Relaxed structures: Pnma LaInO3(110) on C2/c Ta2O5(100)

1 cell of LaInO3(110) on 2 of Ta2O5(100), with [001] along [001]; the film is strained by −3.7% and −4.7% in the plane and +4.0% along its normal. The learned potential PET-MAD placed the film on the substrate, for up to three pairs of terminations. DFT then relaxed up to 6 Å on each side of the interface, with the rest of the substrate held and the rest of the film rigid, and the same atoms of each slab alone.

The interface (16 In, 16 La, 108 O and 24 Ta atoms), relaxed in r2SCAN+rVV10:
164
Lattice="0 5.5109 0 -9.6756 0 0 0 0 51.84" pbc="T T F"
O -4.986 2.388 6.636
O -0.148 2.388 6.636
O -9.538 5.141 6.638
O -4.7 5.141 6.638
Ta -5.921 0.892 7.444
Ta -1.083 0.892 7.444
Ta -8.602 3.646 7.445
Ta -3.764 3.646 7.445
O -7.406 2.119 7.451
O -2.568 2.119 7.451
O -7.12 4.876 7.45
O -2.282 4.876 7.45
O -5.333 0.986 9.239
O -0.495 0.986 9.239
O -9.184 3.737 9.241
O -4.346 3.737 9.241
O -7.536 0.108 10.579
O -2.699 0.108 10.579
O -6.977 2.864 10.578
O -2.139 2.864 10.578
Ta -6.031 1.339 10.973
Ta -1.194 1.339 10.973
Ta -8.48 4.095 10.973
Ta -3.643 4.095 10.973
O -9.328 2.291 11.787
O -4.49 2.291 11.787
O -5.186 5.046 11.787
O -0.348 5.046 11.787
O -6.909 1.221 12.892
O -2.071 1.221 12.892
O -7.604 3.976 12.892
O -2.767 3.976 12.892
Ta -8.444 2.188 13.709
Ta -3.607 2.188 13.709
Ta -6.069 4.943 13.709
Ta -1.231 4.943 13.709
O -9.402 0.659 14.094
O -4.565 0.659 14.094
O -5.111 3.414 14.094
O -0.273 3.414 14.094
O -7.717 2.548 15.439
O -2.879 2.548 15.439
O -6.797 5.304 15.439
O -1.959 5.304 15.439
O -5.111 1.682 16.785
O -0.273 1.682 16.785
O -9.402 4.437 16.785
O -4.565 4.437 16.785
Ta -6.069 0.153 17.17
Ta -1.231 0.153 17.17
Ta -8.444 2.908 17.17
Ta -3.607 2.908 17.17
O -7.604 1.12 17.987
O -2.767 1.12 17.987
O -6.909 3.876 17.987
O -2.071 3.876 17.987
O -5.191 0.05 19.1
O -0.355 0.052 19.095
O -9.325 2.815 19.088
O -4.488 2.806 19.096
Ta -8.469 1.009 19.864
Ta -3.641 1.011 19.908
Ta -6.023 3.761 19.919
Ta -1.181 3.772 19.938
O -6.983 2.225 20.305
O -2.12 2.235 20.279
O -7.57 4.982 20.281
O -2.694 4.987 20.316
O -9.233 1.38 21.607
O -4.293 1.439 21.625
O -0.49 4.049 21.699
O -5.442 4.132 21.652
O -1.951 0.507 23.06
O -6.932 0.539 23.264
Ta -8.596 1.535 23.337
O -7.532 3.156 23.327
Ta -3.628 1.452 23.429
O -2.544 3.144 23.535
Ta -6.086 4.354 23.47
Ta -1.065 4.435 23.495
O -4.336 5.226 23.792
O -5.091 2.619 24.078
O -9.2 5.413 24.151
O -0.119 2.676 24.385
O -3.392 1.339 25.543
O -1.566 4.784 25.541
O -6.072 4.633 25.554
La -3.667 3.716 25.704
In -0.347 3.4 26.416
In -5.233 0.831 26.476
O -8.788 1.962 27.082
O -2.063 2.942 27.584
La -7.061 3.607 27.57
La -1.783 0.658 27.684
O -4.983 2.559 27.682
O -3.907 5.265 27.812
O -6.652 0.35 28
O -9.405 4.649 28.11
In -8.462 0.891 28.924
In -3.534 3.547 29.012
O -7.447 2.596 29.7
O -0.577 1.443 29.855
La -5.381 0.925 29.957
O -2.217 4.632 30.247
O -3.338 1.931 30.325
O -5.049 4.178 30.39
La -0.137 3.687 30.474
O -7.822 5.33 30.734
In -1.922 0.843 31.451
In -6.758 3.6 31.452
O -5.738 1.866 32.137
La -3.716 3.503 32.419
O -8.508 2.99 32.478
O -1.628 2.518 32.737
O -0.558 5.28 32.677
O -3.367 0.243 32.923
La -8.137 0.737 32.989
O -6.127 4.617 33.271
In -5.102 0.843 33.954
In -0.262 3.599 33.956
O -4.075 2.581 34.639
La -2.066 0.951 34.921
O -6.835 1.443 34.987
O -9.646 1.917 35.234
O -8.572 4.677 35.176
O -1.693 4.208 35.435
La -6.484 3.692 35.493
O -4.466 5.331 35.774
In -8.281 0.843 36.459
In -3.442 3.6 36.461
O -2.422 1.866 37.145
La -0.4 3.503 37.427
O -5.191 2.99 37.487
O -7.987 2.518 37.745
O -6.918 5.28 37.685
O -0.051 0.243 37.931
La -4.821 0.737 37.997
O -2.811 4.617 38.28
In -1.786 0.843 38.963
In -6.621 3.599 38.965
O -0.728 2.598 39.663
La -8.426 0.958 39.899
O -3.506 1.441 39.995
O -5.194 4.677 40.067
O -6.34 1.904 40.247
La -3.132 3.685 40.494
O -7.967 4.24 40.541
O -1.091 5.365 40.736
In -4.972 0.762 41.41
In -0.06 3.67 41.491
O -8.78 1.888 42.178
O -1.805 3.088 42.471
O -4.628 2.446 42.639
La -6.72 3.352 42.61
O -3.546 5.213 42.625
O -6.338 0.081 42.917
La -1.527 0.807 42.935
O -9.339 4.738 43.435
In -8.107 0.732 43.847
In -3.28 3.479 43.944
O -7.002 2.107 44.729
O -2.729 1.623 44.774
La -4.88 0.852 44.852
O -4.665 4.192 45.226

The strained slab of Pnma LaInO3(110) alone (16 In, 16 La and 48 O atoms), relaxed in r2SCAN+rVV10:
80
Lattice="0 5.5109 0 -9.6756 0 0 0 0 33.6" pbc="T T F"
O -3.927 1.451 6.767
La -3.675 3.607 7.106
O -5.82 4.375 7.235
O -1.575 4.879 7.284
In -5.284 0.721 8.067
In -0.447 3.505 8.157
O -8.882 2.007 8.574
O -2.217 2.839 9.07
La -7.007 3.553 9.095
La -1.856 0.605 9.413
O -5.011 2.437 9.399
O -3.936 5.197 9.364
O -6.752 0.328 9.543
O -9.451 4.649 9.821
In -8.496 0.915 10.509
In -3.582 3.514 10.585
O -7.469 2.603 11.28
La -5.42 0.927 11.53
O -0.588 1.486 11.461
O -2.221 4.661 11.758
O -3.353 1.922 11.931
O -5.053 4.191 12.002
La -0.136 3.707 12.102
O -7.827 5.349 12.338
In -1.934 0.843 13.044
In -6.771 3.6 13.046
O -5.751 1.867 13.73
La -3.728 3.504 14.012
O -8.52 2.99 14.072
O -1.64 2.518 14.33
O -0.571 5.281 14.27
O -3.38 0.243 14.516
La -8.15 0.737 14.582
O -6.14 4.618 14.865
In -5.114 0.844 15.548
In -0.274 3.6 15.549
O -4.087 2.581 16.233
La -2.079 0.952 16.515
O -6.848 1.444 16.58
O -9.658 1.918 16.828
O -8.585 4.678 16.77
O -1.705 4.209 17.028
La -6.496 3.693 17.087
O -4.478 5.332 17.367
In -8.294 0.843 18.053
In -3.455 3.6 18.055
O -2.435 1.867 18.739
La -0.412 3.504 19.021
O -5.204 2.99 19.08
O -8 2.518 19.339
O -6.93 5.281 19.279
O -0.064 0.243 19.525
La -4.834 0.737 19.591
O -2.823 4.618 19.874
In -1.798 0.844 20.557
In -6.634 3.6 20.558
O -0.74 2.599 21.257
La -8.438 0.959 21.493
O -3.518 1.442 21.588
O -5.207 4.677 21.661
O -6.353 1.904 21.84
La -3.145 3.686 22.088
O -7.979 4.241 22.135
O -1.103 5.365 22.33
In -4.984 0.763 23.004
In -0.073 3.67 23.084
O -8.793 1.889 23.772
O -1.818 3.089 24.064
O -4.64 2.446 24.232
La -6.732 3.353 24.203
O -3.558 5.213 24.219
O -6.351 0.082 24.511
La -1.54 0.808 24.528
O -9.351 4.739 25.029
In -8.12 0.733 25.44
In -3.292 3.48 25.538
O -7.014 2.108 26.323
La -4.892 0.853 26.446
O -2.741 1.624 26.368
O -4.678 4.193 26.82

The interface (16 In, 16 La, 108 O and 24 Ta atoms), relaxed in r2SCAN+rVV10:
164
Lattice="0 5.5109 0 -9.6756 0 0 0 0 53.76" pbc="T T F"
O -4.986 2.388 7.405
O -0.148 2.388 7.405
O -9.538 5.141 7.407
O -4.7 5.141 7.407
Ta -5.921 0.892 8.213
Ta -1.083 0.892 8.213
O -7.406 2.119 8.22
O -2.568 2.119 8.22
Ta -8.602 3.646 8.214
Ta -3.764 3.646 8.214
O -7.12 4.876 8.219
O -2.282 4.876 8.219
O -5.333 0.986 10.008
O -0.495 0.986 10.008
O -9.184 3.737 10.01
O -4.346 3.737 10.01
O -7.536 0.108 11.347
O -2.699 0.108 11.347
O -6.977 2.864 11.347
O -2.139 2.864 11.347
Ta -6.031 1.339 11.741
Ta -1.194 1.339 11.741
Ta -8.48 4.095 11.742
Ta -3.643 4.095 11.742
O -9.328 2.291 12.556
O -4.49 2.291 12.556
O -5.186 5.046 12.556
O -0.348 5.046 12.556
O -6.909 1.221 13.66
O -2.071 1.221 13.66
O -7.604 3.976 13.66
O -2.767 3.976 13.66
Ta -8.444 2.188 14.477
Ta -3.607 2.188 14.477
Ta -6.069 4.943 14.477
Ta -1.231 4.943 14.477
O -9.402 0.659 14.863
O -4.565 0.659 14.863
O -5.111 3.414 14.863
O -0.273 3.414 14.863
O -7.717 2.548 16.208
O -2.879 2.548 16.208
O -6.797 5.304 16.208
O -1.959 5.304 16.208
O -5.111 1.682 17.553
O -0.273 1.682 17.553
O -9.402 4.437 17.553
O -4.565 4.437 17.553
Ta -6.069 0.153 17.939
Ta -1.231 0.153 17.939
Ta -8.444 2.908 17.939
Ta -3.607 2.908 17.939
O -7.604 1.12 18.756
O -2.767 1.12 18.756
O -6.909 3.876 18.756
O -2.071 3.876 18.756
O -5.19 0.061 19.85
O -0.338 0.043 19.874
O -9.316 2.82 19.866
O -4.495 2.789 19.868
Ta -8.48 1.01 20.637
Ta -6.042 3.755 20.601
Ta -3.652 1.014 20.733
Ta -1.175 3.778 20.763
O -6.961 2.233 21.085
O -2.152 2.247 21.073
O -7.56 4.989 21.07
O -2.663 4.995 21.062
O -9.259 1.44 22.349
O -5.257 4.237 22.273
O -4.247 1.235 22.495
O -0.534 4.043 22.534
O -7.026 0.517 23.869
O -7.528 3.274 23.908
Ta -5.996 4.297 23.973
Ta -8.523 1.578 24.054
O -2.596 5.184 24.108
O -2.219 2.537 24.261
Ta -3.597 1.3 24.369
O -4.893 2.812 24.524
Ta -1 4.181 24.45
O -9.454 0.085 24.772
O -5.064 5.409 25.282
O -9.513 2.755 25.396
O -3.376 1.353 26.373
O -1.501 4.528 26.369
La -3.733 3.724 26.498
O -5.952 2.905 27.001
In -5.336 0.993 27.456
In -0.071 3.598 27.52
O -4.172 4.892 28.395
O -6.906 0.222 28.489
La -2.096 0.751 28.5
O -1.815 3.035 28.715
O -8.663 2.671 28.94
O -0.057 5.242 28.866
La -6.487 3.569 29.14
O -4.429 1.957 29.283
In -8.282 0.849 29.932
In -3.411 3.623 30.053
O -2.391 5.349 30.697
La -0.357 3.718 30.955
O -5.117 4.221 31.119
O -6.898 1.909 31.236
O -7.951 4.702 31.29
La -4.8 0.967 31.541
O -0.019 1.456 31.455
O -2.744 2.587 31.801
In -1.739 0.851 32.508
In -6.578 3.605 32.507
O -0.719 4.628 33.193
O -3.488 0.241 33.534
La -8.372 0.755 33.475
O -5.215 2.532 33.733
O -6.284 5.28 33.793
O -8.024 3.005 33.978
La -3.118 3.499 34.044
O -1.108 1.869 34.327
In -4.918 0.851 35.012
In -0.082 3.606 35.01
O -8.731 5.343 35.695
La -6.723 3.714 35.977
O -1.816 4.205 36.043
O -3.553 1.929 36.232
O -4.627 4.679 36.29
La -1.465 0.944 36.549
O -6.349 1.46 36.491
O -9.122 2.583 36.83
In -8.099 0.851 37.517
In -3.262 3.605 37.515
O -7.079 4.628 38.201
O -0.172 0.241 38.542
La -5.056 0.755 38.483
O -1.898 2.532 38.741
O -2.968 5.28 38.801
O -4.708 3.005 38.987
La -9.478 3.499 39.053
O -7.467 1.869 39.336
In -1.602 0.851 40.02
In -6.442 3.606 40.019
O -5.411 5.344 40.669
La -3.373 3.702 40.945
O -8.189 4.208 41.037
O -0.247 1.96 41.227
O -1.288 4.687 41.312
La -7.834 0.952 41.526
O -3.043 1.455 41.472
O -5.758 2.588 41.824
In -4.782 0.824 42.466
In -9.604 3.621 42.581
O -3.766 4.603 43.151
O -6.479 0.141 43.525
La -1.76 0.803 43.49
O -8.129 2.512 43.577
O -9.287 5.42 43.693
O -1.349 2.992 44.022
La -6.051 3.42 44.079
O -4.106 1.894 44.327
In -7.985 0.867 44.859
In -2.983 3.753 44.957
O -2.377 0.116 45.687
O -6.632 1.538 46.127
O -4.75 4.08 46.067
La -4.48 0.82 46.373

The strained slab of Pnma LaInO3(110) alone (16 In, 16 La and 48 O atoms), relaxed in r2SCAN+rVV10:
80
Lattice="0 5.5109 0 -9.6756 0 0 0 0 33.6" pbc="T T F"
La -3.645 3.549 6.747
O -1.469 4.275 6.873
O -3.437 1.258 6.973
O -5.797 2.857 7.373
In -5.204 0.973 8.088
In -0.158 3.624 8.191
O -4.075 4.648 8.752
O -6.847 0.214 9.005
La -2.126 0.663 8.994
O -8.563 2.657 9.383
O -1.72 2.905 9.464
O -0.046 5.264 9.474
La -6.411 3.545 9.571
O -4.41 1.842 9.886
In -8.242 0.851 10.474
In -3.388 3.566 10.589
O -2.407 5.323 11.236
La -0.329 3.7 11.535
O -5.124 4.2 11.582
O -6.878 1.92 11.739
O -7.919 4.707 11.829
O -9.658 1.448 12.013
La -4.797 0.932 12.112
O -2.752 2.568 12.371
In -1.723 0.838 13.039
In -6.562 3.592 13.037
O -0.703 4.615 13.723
La -8.356 0.742 14.005
O -3.472 0.228 14.064
O -5.198 2.518 14.263
O -6.268 5.267 14.323
O -8.007 2.992 14.509
La -3.102 3.486 14.575
O -1.091 1.856 14.858
In -4.902 0.837 15.542
In -0.066 3.592 15.541
O -8.715 5.33 16.226
La -6.706 3.7 16.508
O -1.8 4.192 16.573
O -3.537 1.915 16.763
O -4.61 4.666 16.821
O -6.333 1.446 17.021
La -1.448 0.931 17.08
O -9.106 2.57 17.36
In -8.082 0.838 18.047
In -3.246 3.592 18.046
O -7.062 4.615 18.732
La -5.04 0.742 19.014
O -0.156 0.228 19.073
O -1.882 2.518 19.272
O -2.952 5.267 19.332
O -4.691 2.992 19.518
La -9.461 3.486 19.584
O -7.451 1.856 19.867
In -6.426 3.592 20.55
In -1.586 0.837 20.551
O -5.394 5.33 21.2
La -3.357 3.688 21.476
O -8.172 4.194 21.567
O -0.231 1.947 21.758
O -1.272 4.674 21.843
O -3.027 1.442 22.003
La -7.818 0.939 22.056
O -5.742 2.575 22.355
In -4.766 0.811 22.996
In -9.588 3.608 23.111
O -3.749 4.59 23.681
La -1.744 0.79 24.02
O -6.462 0.127 24.056
O -8.112 2.499 24.108
O -9.271 5.407 24.223
O -1.333 2.979 24.553
La -6.034 3.407 24.61
O -4.09 1.881 24.858
In -7.969 0.854 25.389
In -2.967 3.74 25.487
O -2.36 0.103 26.217
O -4.734 4.067 26.598
O -6.615 1.525 26.658
La -4.463 0.806 26.903
